Relaxed crystal structures

YNiSn (P-62m), relaxed in r2SCAN:
{"group": "P-62m", "cell": {"a": 7.252, "c": 3.919}, "sites": [["Y", "3f", 0.4072, 0, 0], ["Ni", "1a", 0, 0, 0], ["Ni", "2d", "1/3", "2/3", 0.5], ["Sn", "3g", 0.7439, 0, 0.5]]}

YMgNi (Cmcm), relaxed in r2SCAN:
{"group": "Cmcm", "cell": {"a": 3.661, "b": 17.737, "c": 3.923}, "sites": [["Y", "4c", 0, 0.4127, 0.25], ["Ni", "4c", 0, 0.0417, 0.25], ["Mg", "4c", 0, 0.2032, 0.25]]}

MgNiSn (F-43m), relaxed in r2SCAN:
{"group": "F-43m", "cell": {"a": 6.064}, "sites": [["Mg", "4b", 0.5, 0.5, 0.5], ["Ni", "4c", 0.25, 0.25, 0.25], ["Sn", "4a", 0, 0, 0]]}

LiNiSb (R-3m), relaxed in r2SCAN:
{"group": "R-3m", "cell": {"a": 4.313, "c": 20.664}, "sites": [["Li", "6c", 0, 0, 0.1246], ["Ni", "6c", 0, 0, 0.3905], ["Sb", "6c", 0, 0, 0.2686]]}

LiNiSb (R-3m), relaxed in r2SCAN:
{"group": "R-3m", "cell": {"a": 4.115, "c": 20.918}, "sites": [["Li", "3a", 0, 0, 0], ["Li", "3b", 0, 0, 0.5], ["Ni", "6c", 0, 0, 0.3703], ["Sb", "6c", 0, 0, 0.2507]]}

LiNiSb (R-3m), relaxed in PBEsol:
{"group": "R-3m", "cell": {"a": 4.077, "c": 20.571}, "sites": [["Li", "3a", 0, 0, 0], ["Li", "3b", 0, 0, 0.5], ["Ni", "6c", 0, 0, 0.3702], ["Sb", "6c", 0, 0, 0.2486]]}

LiNiAs (R-3m), relaxed in r2SCAN:
{"group": "R-3m", "cell": {"a": 3.916, "c": 19.963}, "sites": [["Li", "3a", 0, 0, 0], ["Li", "3b", 0, 0, 0.5], ["Ni", "6c", 0, 0, 0.3719], ["As", "6c", 0, 0, 0.2552]]}

NaNiAs (P4/nmm), relaxed in PBEsol:
{"group": "P4/nmm", "origin": 2, "cell": {"a": 4.016, "c": 6.552}, "sites": [["Na", "2c", 0.25, 0.25, 0.6569], ["Ni", "2a", 0.75, 0.25, 0], ["As", "2c", 0.25, 0.25, 0.1854]]}

LiNiSb (P4/nmm), relaxed in r2SCAN:
{"group": "P4/nmm", "origin": 2, "cell": {"a": 4.04, "c": 6.262}, "sites": [["Li", "2c", 0.25, 0.25, 0.7044], ["Ni", "2a", 0.75, 0.25, 0], ["Sb", "2c", 0.25, 0.25, 0.2443]]}

LiNiAs (Pnma), relaxed in r2SCAN:
{"group": "Pnma", "cell": {"a": 6.4, "b": 3.862, "c": 6.72}, "sites": [["Li", "4c", 0.0067, 0.25, 0.6766], ["Ni", "4c", 0.1408, 0.25, 0.0558], ["As", "4c", 0.7841, 0.25, 0.1241]]}

LiNiSb (P63/mmc), relaxed in r2SCAN:
{"group": "P6_3/mmc", "cell": {"a": 4.146, "c": 13.987}, "sites": [["Li", "2a", 0, 0, 0], ["Li", "2d", "1/3", "2/3", 0.75], ["Ni", "4f", "1/3", "2/3", 0.9413], ["Sb", "4f", "1/3", "2/3", 0.121]]}

LiNiSb (P63/mmc), relaxed in PBEsol:
{"group": "P6_3/mmc", "cell": {"a": 4.115, "c": 13.827}, "sites": [["Li", "2a", 0, 0, 0], ["Li", "2d", "1/3", "2/3", 0.75], ["Ni", "4f", "1/3", "2/3", 0.9414], ["Sb", "4f", "1/3", "2/3", 0.123]]}

LiNiSb (P-3m1), relaxed in PBEsol:
{"group": "P-3m1", "cell": {"a": 4.214, "c": 6.413}, "sites": [["Li", "1a", 0, 0, 0], ["Li", "1b", 0, 0, 0.5], ["Ni", "2d", "1/3", "2/3", 0.8522], ["Sb", "2d", "1/3", "2/3", 0.2456]]}

LiNiSn (R-3m), relaxed in PBEsol:
{"group": "R-3m", "cell": {"a": 4.093, "c": 20.887}, "sites": [["Li", "3a", 0, 0, 0], ["Li", "3b", 0, 0, 0.5], ["Ni", "6c", 0, 0, 0.371], ["Sn", "6c", 0, 0, 0.25]]}

LiNiSb (P-43m), relaxed in r2SCAN:
{"group": "P-43m", "cell": {"a": 5.899}, "sites": [["Li", "4e", 0.7306, 0.7306, 0.7306], ["Ni", "1a", 0, 0, 0], ["Ni", "3d", 0.5, 0, 0], ["Sb", "4e", 0.2447, 0.2447, 0.2447]]}
